Relaxed surfaces of Mg2Ni3Pt (P63/mmc)

Miller indices refer to the conventional cell with roughly a = 4.8 Å, c = 8.4 Å. A slab's termination, or an adsorbate's site, needn't be the most stable one. Unless it was free, the lattice is the bulk crystal's, which may come from another functional.

A (10-10) slab (12 Mg, 18 Ni and 6 Pt atoms, net moment 6.4 μB), relaxed in r2SCAN:
36
Lattice="4.7915 0 0 0 8.2968 0 0 0 25.4513" pbc="T T F"
Mg 0 4.64 7.242
Ni 2.396 6.223 7.227
Mg 0 7.806 7.242
Ni 1.134 2.074 7.964
Ni 3.657 2.074 7.964
Pt 2.396 0.014 8.535
Pt 2.396 4.134 8.535
Ni 1.162 6.223 9.263
Ni 3.629 6.223 9.263
Mg 0 0.552 9.97
Ni 2.396 2.074 10.027
Mg 0 3.597 9.97
Mg 2.396 4.7 11.323
Ni 0 6.223 11.297
Mg 2.396 7.745 11.323
Ni 1.226 2.074 12.027
Ni 3.566 2.074 12.027
Pt 0 0 12.726
Pt 0 4.148 12.726
Ni 1.226 6.223 13.424
Ni 3.566 6.223 13.424
Mg 2.396 0.552 14.129
Mg 2.396 3.597 14.129
Ni 0 2.074 14.154
Ni 2.396 6.223 15.424
Mg 0 4.7 15.481
Mg 0 7.745 15.481
Ni 1.162 2.074 16.188
Ni 3.629 2.074 16.188
Pt 2.396 4.163 16.916
Pt 2.396 8.282 16.916
Ni 1.134 6.223 17.488
Ni 3.657 6.223 17.488
Mg 0 0.491 18.21
Ni 2.396 2.074 18.224
Mg 0 3.657 18.21

A (10-12) slab (16 Mg, 24 Ni and 8 Pt atoms, net moment 10.5 μB), relaxed in r2SCAN:
48
Lattice="4.7915 0 0 0 11.7351 0 0 0 25.848" pbc="T T F"
Mg 0 3.596 7.377
Ni 1.176 1.009 7.69
Ni 3.616 1.009 7.69
Mg 2.396 10.235 7.933
Ni 0 6.378 8.182
Pt 0 8.753 8.547
Pt 2.396 2.925 8.557
Mg 2.396 7.392 8.998
Ni 0 11.261 8.981
Ni 1.169 4.917 9.482
Ni 3.623 4.917 9.482
Mg 0 2.335 9.949
Mg 2.396 0.588 10.114
Ni 1.234 9.776 10.49
Ni 3.558 9.776 10.49
Mg 0 7.246 10.832
Ni 2.396 3.414 11.025
Pt 2.396 5.88 11.445
Pt 0 11.731 11.466
Ni 2.396 8.336 11.904
Mg 0 4.515 12.046
Ni 1.229 1.96 12.432
Ni 3.562 1.96 12.432
Mg 2.396 11.136 12.824
Mg 0 9.393 13.024
Ni 1.166 6.834 13.416
Ni 3.625 6.834 13.416
Mg 2.396 4.279 13.802
Ni 0 0.458 13.944
Pt 0 2.914 14.403
Pt 2.396 8.799 14.382
Ni 0 5.38 14.823
Mg 2.396 1.548 15.016
Ni 1.162 10.753 15.358
Ni 3.63 10.753 15.358
Mg 0 8.206 15.734
Mg 2.396 6.459 15.899
Ni 1.227 3.877 16.366
Ni 3.564 3.877 16.366
Mg 0 1.402 16.85
Ni 2.396 9.268 16.867
Pt 2.396 0.041 17.301
Pt 0 5.869 17.291
Ni 2.396 2.416 17.666
Mg 0 10.294 17.915
Ni 1.22 7.785 18.158
Ni 3.572 7.785 18.158
Mg 2.396 5.198 18.471

A (0001) slab (8 Mg, 12 Ni and 4 Pt atoms, net moment 4.8 μB), relaxed in r2SCAN with the first 8 atoms held:
24
Lattice="4.7915 0 0 -2.3958 4.1496 0 0 0 29.3844" pbc="T T F"
Mg 2.396 1.383 12.838
Pt 0 0 13.383
Mg 0 2.766 13.928
Ni 1.226 0.708 15.457
Ni 3.565 0.708 15.457
Ni 2.396 2.734 15.457
Mg 0 2.766 16.986
Pt 0 0 17.531
Ni 1.212 0.7 7.233
Ni 3.58 0.7 7.233
Ni 2.396 2.75 7.233
Mg 0 2.766 8.521
Pt 0 0 9.26
Mg 2.396 1.383 9.748
Ni 0 1.425 11.313
Ni -1.161 3.437 11.313
Ni 1.161 3.437 11.313
Mg 2.396 1.383 18.077
Ni 0 1.419 19.601
Ni -1.167 3.44 19.601
Ni 1.167 3.44 19.601
Mg 2.396 1.383 21.12
Pt 0 0 21.688
Mg 0 2.766 22.171

A (11-20) slab (20 Mg, 30 Ni and 10 Pt atoms, net moment 10.5 μB), relaxed in r2SCAN:
60
Lattice="8.2968 0 0 0 8.2992 0 0 0 26.3558" pbc="T T F"
Ni 6.223 0.734 7.339
Ni 2.074 7.565 7.339
Pt 0 0 8.422
Pt 4.148 0 8.422
Mg 4.659 2.688 8.415
Mg 7.787 2.688 8.415
Mg 0.51 5.611 8.415
Mg 3.638 5.611 8.415
Ni 2.074 1.397 8.508
Ni 6.223 6.902 8.508
Ni 2.074 3.479 9.476
Ni 6.223 4.82 9.476
Ni 6.223 0.725 9.656
Ni 2.074 7.574 9.656
Pt 0 4.15 10.741
Pt 4.148 4.15 10.741
Mg 0.556 1.38 10.8
Mg 3.592 1.38 10.8
Ni 6.223 2.738 10.78
Ni 2.074 5.561 10.78
Mg 4.705 6.919 10.8
Mg 7.741 6.919 10.8
Ni 6.223 0.718 11.966
Ni 2.074 3.434 11.997
Ni 6.223 4.865 11.997
Ni 2.074 7.581 11.966
Pt 0 0 13.178
Pt 4.148 0 13.178
Ni 2.074 1.417 13.178
Mg 4.696 2.783 13.178
Mg 7.749 2.783 13.178
Mg 0.548 5.517 13.178
Mg 3.6 5.517 13.178
Ni 6.223 6.882 13.178
Ni 6.223 0.718 14.39
Ni 2.074 3.434 14.358
Ni 6.223 4.865 14.358
Ni 2.074 7.581 14.39
Mg 0.556 1.38 15.556
Mg 3.592 1.38 15.556
Ni 6.223 2.738 15.576
Pt 0 4.15 15.615
Pt 4.148 4.15 15.615
Ni 2.074 5.561 15.576
Mg 4.705 6.919 15.556
Mg 7.741 6.919 15.556
Ni 6.223 0.725 16.7
Ni 2.074 7.574 16.7
Ni 2.074 3.479 16.88
Ni 6.223 4.82 16.88
Ni 2.074 1.397 17.847
Ni 6.223 6.902 17.847
Pt 0 0 17.934
Pt 4.148 0 17.934
Mg 4.659 2.688 17.94
Mg 7.787 2.688 17.94
Mg 0.51 5.611 17.94
Mg 3.638 5.611 17.94
Ni 6.223 0.734 19.017
Ni 2.074 7.565 19.017

A (21-30) slab (28 Mg, 42 Ni and 14 Pt atoms, net moment 15.4 μB), relaxed in r2SCAN:
84
Lattice="8.2968 0 0 0 12.6772 0 0 0 26.4065" pbc="T T F"
Ni 6.223 9.689 7.351
Ni 2.074 8.18 7.594
Mg 4.63 11.803 8.063
Mg 7.815 11.803 8.063
Ni 2.074 10.477 8.382
Pt 4.15 9.107 8.53
Pt 8.296 9.107 8.53
Ni 6.223 1.334 8.837
Ni 6.223 7.739 8.854
Mg 0.504 6.445 8.998
Mg 3.644 6.445 8.998
Ni 2.074 12.625 9.122
Mg 4.655 3.532 9.558
Mg 7.79 3.532 9.558
Ni 6.223 10.031 9.622
Ni 2.074 2.305 9.93
Ni 2.074 8.583 9.872
Pt 0.013 0.92 10.082
Pt 4.135 0.92 10.082
Ni 6.223 5.847 10.176
Ni 2.074 4.532 10.433
Ni 6.223 12.212 10.366
Mg 0.554 10.878 10.633
Mg 3.595 10.878 10.633
Mg 4.707 8.166 11.109
Mg 7.738 8.166 11.109
Ni 6.223 1.844 11.184
Ni 2.074 6.819 11.35
Ni 2.074 0.471 11.494
Pt 0.001 5.418 11.548
Pt 4.148 5.418 11.548
Ni 6.223 4.041 11.884
Ni 6.223 10.449 11.888
Ni 2.074 9.029 12.137
Mg 0.556 2.715 12.195
Mg 3.592 2.715 12.195
Ni 6.223 6.371 12.622
Mg 4.697 0.025 12.712
Mg 7.748 0.025 12.712
Ni 2.074 4.93 12.916
Ni 2.074 11.351 12.957
Pt 0 9.961 13.203
Pt 4.148 9.961 13.203
Ni 6.223 8.57 13.45
Ni 6.223 2.314 13.491
Mg 0.549 7.219 13.694
Mg 3.6 7.219 13.694
Ni 2.074 0.873 13.785
Mg 4.705 4.529 14.212
Mg 7.741 4.529 14.212
Ni 6.223 10.892 14.27
Ni 2.074 3.203 14.523
Ni 2.074 9.472 14.519
Pt -0.001 1.826 14.858
Pt 4.149 1.826 14.858
Ni 6.223 6.774 14.912
Ni 6.223 0.425 15.056
Ni 2.074 5.4 15.222
Mg 0.559 11.755 15.298
Mg 3.59 11.755 15.298
Mg 4.702 9.043 15.773
Mg 7.743 9.043 15.773
Ni 6.223 2.712 15.973
Ni 2.074 7.709 16.04
Ni 2.074 1.397 16.23
Pt 4.161 6.324 16.324
Pt 8.284 6.324 16.324
Ni 6.223 4.939 16.477
Ni 6.223 11.338 16.535
Mg 0.507 3.712 16.848
Mg 3.642 3.712 16.848
Ni 2.074 9.89 16.785
Ni 6.223 7.296 17.285
Mg 4.653 0.799 17.408
Mg 7.793 0.799 17.408
Ni 2.074 5.91 17.57
Ni 2.074 12.182 17.552
Pt 0.001 10.815 17.876
Pt 4.147 10.815 17.876
Ni 6.223 9.444 18.024
Mg 0.482 8.119 18.344
Mg 3.667 8.119 18.344
Ni 6.223 11.742 18.812
Ni 2.074 10.232 19.056
